Relaxed surfaces of Cu13Nb6Ta6O36 (C2/m)

Miller indices refer to the conventional cell with roughly a = 16.6 Å, b = 8.6 Å, c = 11.7 Å, beta = 90.1°. A slab's termination, or an adsorbate's site, needn't be the most stable one. Unless it was free, the lattice is the bulk crystal's, which may come from another functional.

A (11-1) slab (26 Cu, 12 Nb, 72 O and 12 Ta atoms, net moment 1.9 μB), relaxed in r2SCAN:
122
Lattice="9.3796 0 0 -3.9663 13.9695 0 0 0 26.8165" pbc="T T F"
O -0.275 2.394 7.323
O 4.518 7.108 7.498
O 0.113 11.786 7.519
Cu 8.35 0.792 7.692
Cu 3.707 5.514 7.744
O 7.119 6.391 7.758
Cu 6.309 4.771 7.9
O 5.3 9.815 7.874
Cu -0.698 10.22 7.936
O 2.689 10.924 7.878
O 4.863 0.494 8.039
O 2.215 1.609 8.011
O 2.899 3.882 8
Cu 1.886 9.31 8.049
O 3.585 13.131 7.988
O 5.518 3.199 8.107
O 0.245 5.093 8.058
Nb 5.91 7.992 8.222
O -1.48 8.582 8.181
Nb 1.527 12.666 8.217
Nb 0.976 3.304 8.252
O 1.088 7.733 8.254
Cu -2.499 13.968 8.327
Ta 4.058 2.197 8.512
Ta -0.449 6.821 8.542
Ta 4.481 11.4 8.538
O -3.234 12.352 8.649
Cu -2.026 11.647 9.857
O 1.339 12.406 10.033
O 0.704 3.05 10.087
O 5.691 7.793 10.062
O 3.942 2.127 10.372
O -0.693 6.682 10.415
O 4.164 11.195 10.361
O -0.945 11.059 11.235
O 3.529 6.367 11.354
O 7.94 1.71 11.499
O 1.401 0.932 11.791
O 6.321 5.584 11.76
Ta 5.072 7.189 11.796
O 1.828 10.219 11.754
Ta 0.632 11.961 11.8
Ta 0.137 2.511 11.855
Cu -1.557 9.486 11.944
Cu 2.869 4.836 11.991
O -0.056 13.697 11.992
Cu 7.279 0.153 12.067
Nb 3.308 1.55 12.128
O -0.522 4.368 12.148
O 4.385 8.992 12.144
Nb -1.17 6.088 12.172
Nb 3.685 10.7 12.164
Cu 5.56 4.022 12.445
Cu 1.049 8.68 12.429
Cu -3.361 13.316 12.384
O 2.545 12.534 12.548
O 2.099 3.295 12.588
O 7.056 7.932 12.577
O 5.274 11.689 12.914
O 4.903 2.383 13.012
O 0.38 7.038 12.985
O 5.033 6.932 13.832
O 0.511 11.587 13.805
O 0.139 2.281 13.902
O -1.642 6.038 14.24
O 3.314 10.674 14.229
O 2.869 1.435 14.268
Cu 8.774 0.654 14.433
Cu 4.364 5.289 14.388
Cu -0.146 9.947 14.371
Nb 6.584 7.882 14.644
Nb 1.728 3.27 14.653
O 1.028 4.977 14.672
O 5.935 9.601 14.668
Nb 2.106 12.419 14.688
Cu -1.865 13.817 14.75
O 5.469 0.272 14.824
Cu 2.544 9.133 14.825
Cu 6.97 4.483 14.872
Ta 4.782 2.009 15.016
Ta 0.342 6.78 15.02
Ta 5.276 11.458 14.962
O 4.013 13.038 15.026
O 3.585 3.75 15.063
O -0.908 8.386 15.057
O -2.526 12.259 15.317
O 1.885 7.602 15.462
O 6.358 2.911 15.582
O 6.106 7.287 16.401
O 1.471 11.842 16.445
O 1.249 2.774 16.455
O 4.709 10.919 16.73
O 4.074 1.564 16.783
O -0.278 6.176 16.754
Cu 7.439 2.322 16.96
O 8.647 1.618 18.168
Ta 0.932 2.569 18.279
Ta 5.862 7.148 18.274
Ta 1.355 11.773 18.305
Cu 7.912 0.002 18.489
Nb 3.886 1.304 18.599
O 6.893 5.387 18.636
Nb -0.497 5.977 18.594
O 4.326 6.236 18.563
Nb 4.437 10.665 18.564
O -0.105 10.77 18.709
O 1.829 0.839 18.828
Cu 3.528 4.66 18.767
O 5.169 8.876 18.759
O 2.514 10.088 18.816
O 3.198 12.36 18.806
O 0.551 13.475 18.777
O 2.725 3.045 18.938
Cu 6.111 3.75 18.88
O 0.113 4.155 18.942
Cu -0.896 9.198 18.916
O -1.706 7.579 19.058
Cu 1.707 8.456 19.073
Cu -2.936 13.178 19.124
O 5.3 2.184 19.298
O 0.895 6.861 19.319
O 5.688 11.576 19.494

A (100) slab (26 Cu, 12 Nb, 72 O and 12 Ta atoms, net moment 1.8 μB), relaxed in r2SCAN:
122
Lattice="8.5926 0 0 0 11.7066 0 0 0 33.4585" pbc="T T F"
Cu 0 7.245 8.057
O 0 5.401 8.217
O 1.375 9.462 9.083
O 7.218 9.462 9.083
O 4.296 0.844 9.199
O 1.383 0.461 9.468
O 7.21 0.461 9.468
O 1.46 3.29 9.678
O 7.133 3.29 9.678
Ta 0 10.592 9.652
Ta 0 4.608 9.841
Nb 2.6 1.778 9.94
Nb 5.993 1.778 9.94
Cu 1.401 7.826 9.903
Cu 7.191 7.826 9.903
Cu 4.296 10.892 10.024
O 4.296 3.039 10.298
O 1.39 6.065 10.539
O 7.203 6.065 10.539
O 4.296 9.343 10.954
O 0 10.445 11.52
O 2.719 1.619 11.795
O 5.874 1.619 11.795
O 0 4.557 12.012
Cu 0 8.717 12.126
Ta 4.296 3.167 12.32
O 2.907 4.434 12.443
O 5.686 4.434 12.443
Nb 1.709 5.897 12.464
Nb 6.884 5.897 12.464
O 2.923 7.319 12.579
O 5.669 7.319 12.579
Cu 2.848 11.686 12.639
Cu 5.745 11.686 12.639
Cu 0 0.108 12.689
Ta 4.296 8.709 12.65
O 0 7.074 12.918
Cu 0 3.038 13.024
O 2.886 10.007 13.396
O 5.707 10.007 13.396
O 0 1.453 13.892
O 4.296 2.414 13.983
O 1.384 5.532 14.447
O 7.209 5.532 14.447
Cu 4.296 0.843 14.803
O 4.296 8.481 14.887
Ta 0 6.805 15.184
O 1.357 8.238 15.158
O 7.236 8.238 15.158
Cu 1.325 3.882 15.318
Cu 7.267 3.882 15.318
Nb 2.546 9.64 15.341
Nb 6.047 9.64 15.341
O 1.377 11.136 15.486
O 7.216 11.136 15.486
Ta 0 0.76 15.661
O 4.296 10.976 15.745
Cu 4.296 6.872 15.761
O 1.393 2.229 16.19
O 7.2 2.229 16.19
O 4.296 5.245 16.504
O 0 6.437 16.955
O 2.903 9.453 17.269
O 5.689 9.453 17.269
O 0 0.706 17.713
Cu 0 4.81 17.697
Ta 4.296 10.922 17.797
O 2.919 0.546 17.973
O 5.673 0.546 17.973
Nb 1.751 2.042 18.117
Nb 6.842 2.042 18.117
Cu 2.971 7.8 18.141
Cu 5.621 7.8 18.141
O 2.939 3.444 18.3
O 5.653 3.444 18.3
Ta 4.296 4.877 18.274
O 0 3.201 18.572
Cu 0 10.84 18.656
O 2.913 6.15 19.011
O 5.68 6.15 19.011
O 0 9.268 19.476
O 4.296 10.229 19.567
O 1.411 1.675 20.062
O 7.182 1.675 20.062
Cu 4.296 8.644 20.434
O 4.296 4.608 20.54
Ta 0 2.973 20.808
Cu 4.296 11.575 20.77
Cu 1.448 11.702 20.819
Cu 7.144 11.702 20.819
O 1.373 4.363 20.879
O 7.22 4.363 20.879
Nb 2.588 5.785 20.995
Nb 6.005 5.785 20.995
O 1.389 7.248 21.015
O 7.203 7.248 21.015
Ta 0 8.515 21.138
Cu 4.296 2.965 21.333
O 4.296 7.125 21.446
O 1.578 10.063 21.664
O 7.015 10.063 21.664
O 4.296 1.238 21.939
O 0 2.339 22.504
O 2.906 5.618 22.919
O 5.686 5.618 22.919
O 0 8.643 23.161
Cu 0 0.79 23.435
Nb 1.696 9.904 23.519
Nb 6.896 9.904 23.519
Cu 2.895 3.856 23.556
Cu 5.698 3.856 23.556
Ta 4.296 7.074 23.617
Ta 4.296 1.091 23.807
O 2.836 8.392 23.78
O 5.756 8.392 23.78
O 2.913 11.221 23.99
O 5.679 11.221 23.99
O 0 10.838 24.259
O 2.921 2.22 24.375
O 5.671 2.22 24.375
O 4.296 6.281 25.241
Cu 4.296 4.437 25.401
